Relaxed structures: C2/m HgCdO2(11-1) on P42/mnm TiO2(100)

3 cells of HgCdO2(11-1) on 5 of TiO2(100), with [011] along [012]; the film is strained by +2.6% and −4.3% in the plane and +0.3% along its normal. The learned potential PET-MAD placed the film on the substrate, for up to three pairs of terminations. DFT then relaxed up to 6 Å on each side of the interface, with the rest of the substrate held and the rest of the film rigid, and the same atoms of each slab alone.

The interface (24 Cd, 24 Hg, 128 O and 40 Ti atoms), relaxed in r2SCAN+rVV10:
216
Lattice="-5.9148 4.5875 0 -2.9574 -9.175 0 0 0 53.76" pbc="T T F"
O -2.959 -7.46 6.759
O -5.917 -2.873 6.759
O -2.959 -2.873 6.759
O -5.917 1.715 6.759
O -2.959 1.715 6.759
Ti -4.44 -6.964 7.734
Ti -7.397 -2.377 7.734
Ti -4.44 -2.376 7.734
Ti -1.482 -2.377 7.734
Ti -4.44 2.211 7.734
O -5.912 -5.762 8.516
O -2.955 -5.762 8.516
O -5.912 -1.175 8.516
O -2.955 -1.175 8.516
O -5.912 3.413 8.516
O -7.393 -3.583 9.103
O -4.435 -3.583 9.103
O -1.478 -3.583 9.103
O -4.435 1.005 9.103
O -1.478 1.005 9.103
Ti -5.925 -4.62 9.976
Ti -2.967 -4.62 9.976
Ti -5.925 -0.033 9.976
Ti -2.967 -0.033 9.976
Ti -5.925 4.555 9.976
O -7.394 -5.435 10.871
O -4.437 -5.435 10.871
O -7.394 -0.848 10.871
O -4.437 -0.848 10.871
O -1.479 -0.848 10.871
O -2.957 -7.725 11.385
O -5.914 -3.138 11.385
O -2.957 -3.138 11.385
O -5.914 1.45 11.385
O -2.957 1.45 11.385
Ti -4.436 -6.881 12.29
Ti -7.394 -2.294 12.29
Ti -4.436 -2.294 12.29
Ti -1.479 -2.294 12.29
Ti -4.436 2.294 12.29
O -5.915 -5.983 13.187
O -2.957 -5.983 13.187
O -5.915 -1.396 13.187
O -2.957 -1.396 13.187
O -5.915 3.192 13.187
O -7.393 -3.69 13.685
O -4.436 -3.689 13.685
O -1.479 -3.689 13.685
O -4.436 0.898 13.685
O -1.479 0.898 13.685
Ti -5.915 -4.588 14.583
Ti -2.957 -4.588 14.583
Ti -5.915 0 14.583
Ti -2.957 0 14.583
Ti 0 0 14.583
O -7.393 -5.485 15.481
O -4.436 -5.485 15.481
O -7.393 -0.898 15.481
O -4.436 -0.898 15.481
O -1.479 -0.898 15.481
O -2.957 -7.779 15.979
O -5.915 -3.192 15.979
O -2.957 -3.192 15.979
O -5.915 1.396 15.979
O -2.957 1.396 15.979
Ti -4.436 -6.881 16.877
Ti -7.394 -2.294 16.877
Ti -4.436 -2.294 16.877
Ti -1.479 -2.294 16.877
Ti -4.436 2.294 16.877
O -5.915 -5.983 17.775
O -2.957 -5.983 17.775
O -5.915 -1.396 17.775
O -2.957 -1.396 17.775
O -5.915 3.192 17.775
O -7.393 -3.69 18.273
O -4.436 -3.689 18.273
O -1.479 -3.689 18.273
O -4.436 0.898 18.273
O -1.479 0.898 18.273
Ti -5.915 -4.588 19.171
Ti -2.957 -4.588 19.171
Ti -5.915 0 19.171
Ti -2.957 0 19.171
Ti 0 0 19.171
O -4.441 -0.873 20.027
O -7.385 -5.474 20.079
O -4.438 -5.465 20.088
O -7.405 -0.886 20.062
O -1.469 -0.862 20.058
O -5.939 -3.166 20.544
O -2.909 -3.132 20.537
O -2.978 -7.782 20.61
O -5.89 1.41 20.631
O -2.962 1.381 20.639
Ti -7.381 -2.346 21.415
Ti -4.342 -2.319 21.378
Ti -4.474 -6.987 21.52
Ti -4.511 2.29 21.525
Ti -1.444 -2.142 21.583
O -5.939 -1.307 22.241
O -2.982 -1.292 22.327
O -5.888 -5.93 22.401
O -2.978 -5.94 22.379
O -5.857 3.305 22.355
O -4.446 -3.541 22.761
O -1.498 -3.513 22.864
O -7.365 -3.51 22.951
O -1.494 1.03 23.039
O -4.435 1.045 23.094
Ti -5.934 -4.595 23.628
Ti -2.936 -4.587 23.577
Ti -5.899 -0.16 23.609
Ti -2.987 -9.022 24.041
Ti -3.02 -0.115 23.959
O -4.559 -0.987 24.572
O -1.415 -1.013 24.562
O -7.421 -0.542 24.644
O -7.244 -5.222 24.77
O -4.392 -4.759 24.802
O -3.066 -7.952 25.535
O -2.877 0.609 25.772
Hg -4.214 -6.551 26.475
Hg -4.334 1.72 26.52
Cd -1.703 -1.185 26.777
Cd -4.491 -3.099 26.869
O -6.446 -2.26 26.913
Cd -7.4 -4.24 26.975
Hg -7.315 -0.468 27.037
O -2.372 -3.282 27.258
O -5.547 2.994 27.39
O -5.301 -5.17 27.472
O -1.818 -0.895 28.989
O -7.659 -4.046 29.223
O -4.597 -2.546 29.174
Cd -2.473 -3.055 29.633
Hg -5.442 -0.81 29.625
Hg -2.592 0.82 29.594
Hg -2.51 -6.873 29.687
Cd -5.454 -4.622 29.675
Cd -5.54 3.064 29.659
O -3.278 -5.131 30.198
O -6.255 0.936 30.152
O -3.374 2.511 30.21
O -5.67 -4.298 31.899
O -2.713 -2.769 31.899
O -5.67 3.348 31.899
Hg -3.463 -8.653 32.476
Cd -6.421 -6.36 32.475
Cd -3.464 -4.831 32.475
Hg -6.42 -2.537 32.476
Hg -3.463 -1.007 32.476
Cd -6.421 1.286 32.475
O -4.215 -6.892 33.051
O -7.172 -0.776 33.051
O -4.215 0.753 33.051
O -6.67 -5.96 34.739
O -3.712 -4.431 34.739
O -6.67 1.686 34.739
Cd -4.463 -6.493 35.316
Hg -7.419 -4.198 35.317
Hg -4.462 -2.669 35.317
Hg -1.504 -1.14 35.317
Cd -7.421 -0.376 35.316
Cd -4.463 1.153 35.316
O -8.171 -2.437 35.892
O -5.214 -0.908 35.892
O -2.256 0.621 35.892
O -4.711 -6.093 37.58
O -1.754 -4.563 37.58
O -4.711 1.553 37.58
Cd -2.505 -6.625 38.156
Hg -5.461 -4.331 38.157
Hg -2.504 -2.802 38.157
Cd -5.463 -0.509 38.156
Cd -2.505 1.021 38.156
Hg -5.461 3.315 38.157
O -3.256 -8.687 38.733
O -6.213 -2.57 38.733
O -3.256 -1.041 38.733
O -2.753 -6.225 40.421
O -5.711 -0.108 40.421
O -2.753 1.421 40.421
Cd -3.504 -8.287 40.997
Hg -6.46 -5.993 40.998
Hg -3.503 -4.463 40.998
Cd -6.462 -2.17 40.997
Cd -3.504 -0.641 40.997
Hg -6.46 1.653 40.998
O -7.212 -4.231 41.574
O -4.255 -2.702 41.574
O -1.297 -1.173 41.574
O -3.63 -8.013 43.308
O -6.588 -1.897 43.308
O -3.63 -0.368 43.308
Hg -4.421 -6.274 43.77
Cd -7.384 -3.969 43.846
Cd -4.427 -2.44 43.846
Cd -1.47 -0.911 43.846
Hg -7.378 -0.157 43.77
Hg -4.421 1.372 43.77
O -5.215 -4.534 44.231
O -2.257 -3.004 44.231
O -5.215 3.112 44.231
O -7.461 -3.797 46.219
O -4.504 -2.268 46.219
O -1.546 -0.738 46.219
Cd -5.282 -4.403 46.51
Cd -2.325 -2.874 46.51
Cd -5.282 3.243 46.51
Hg -2.365 -6.62 46.642
Hg -5.322 -0.504 46.642
Hg -2.365 1.026 46.642
O -6.138 -6.391 46.989
O -3.18 -4.862 46.989
O -6.138 1.255 46.989

The strained slab of C2/m HgCdO2(11-1) alone (24 Cd, 24 Hg and 48 O atoms), relaxed in r2SCAN+rVV10:
96
Lattice="-5.9148 4.5875 0 -2.9574 -9.175 0 0 0 33.6" pbc="T T F"
O -3.769 -8.29 6.553
O -6.726 -2.173 6.553
O -3.769 -0.644 6.553
Hg -4.585 -6.532 6.908
Hg -1.627 -5.002 6.908
Hg -4.585 1.114 6.908
Cd -7.579 -4.163 7.029
Cd -4.621 -2.634 7.029
Cd -1.664 -1.105 7.029
O -5.405 -4.763 7.314
O -2.447 -3.233 7.314
O -5.405 2.883 7.314
O -7.645 -4.037 9.306
O -4.687 -2.508 9.306
O -1.73 -0.978 9.306
Cd -5.478 -4.595 9.698
Cd -2.521 -3.066 9.698
Cd -5.478 3.05 9.698
Hg -2.525 -6.88 9.767
Hg -5.483 -0.763 9.767
Hg -2.525 0.766 9.767
O -3.322 -5.135 10.222
O -6.28 0.982 10.222
O -3.322 2.511 10.222
O -5.654 -4.325 11.963
O -2.697 -2.796 11.963
O -5.654 3.321 11.963
Hg -3.447 -8.68 12.54
Cd -6.406 -6.387 12.539
Cd -3.448 -4.858 12.539
Hg -6.404 -2.563 12.54
Hg -3.447 -1.034 12.54
Cd -6.406 1.259 12.539
O -4.199 -6.919 13.115
O -7.156 -0.802 13.115
O -4.199 0.727 13.115
O -6.654 -5.987 14.803
O -3.696 -4.457 14.803
O -6.654 1.659 14.803
Cd -4.447 -6.519 15.38
Hg -7.403 -4.225 15.381
Hg -4.446 -2.696 15.381
Hg -1.489 -1.167 15.381
Cd -7.405 -0.403 15.38
Cd -4.447 1.126 15.38
O -8.155 -2.464 15.956
O -5.198 -0.935 15.956
O -2.24 0.594 15.956
O -4.696 -6.119 17.644
O -1.738 -4.59 17.644
O -4.696 1.527 17.644
Cd -2.489 -6.652 18.22
Hg -5.445 -4.357 18.221
Hg -2.488 -2.828 18.221
Cd -5.447 -0.535 18.22
Cd -2.489 0.994 18.22
Hg -5.445 3.288 18.221
O -3.24 -8.713 18.797
O -6.197 -2.596 18.797
O -3.24 -1.067 18.797
O -2.737 -6.252 20.485
O -5.695 -0.135 20.485
O -2.737 1.394 20.485
Cd -3.489 -8.313 21.061
Hg -6.444 -6.019 21.062
Hg -3.487 -4.49 21.062
Cd -6.446 -2.197 21.061
Cd -3.489 -0.668 21.061
Hg -6.444 1.627 21.062
O -7.196 -4.258 21.637
O -4.239 -2.729 21.637
O -1.282 -1.2 21.637
O -3.614 -8.04 23.372
O -6.572 -1.923 23.372
O -3.614 -0.394 23.372
Hg -4.405 -6.301 23.834
Hg -7.362 -0.184 23.834
Hg -4.405 1.345 23.834
Cd -7.369 -3.996 23.91
Cd -4.411 -2.467 23.91
Cd -1.454 -0.937 23.91
O -5.199 -4.56 24.295
O -2.241 -3.031 24.295
O -5.199 3.086 24.295
O -7.445 -3.823 26.283
O -4.488 -2.294 26.283
O -1.53 -0.765 26.283
Cd -5.267 -4.429 26.574
Cd -2.309 -2.9 26.574
Cd -5.267 3.216 26.574
Hg -2.349 -6.647 26.706
Hg -5.307 -0.53 26.706
Hg -2.349 0.999 26.706
O -6.122 -6.417 27.053
O -3.164 -4.888 27.053
O -6.122 1.229 27.053
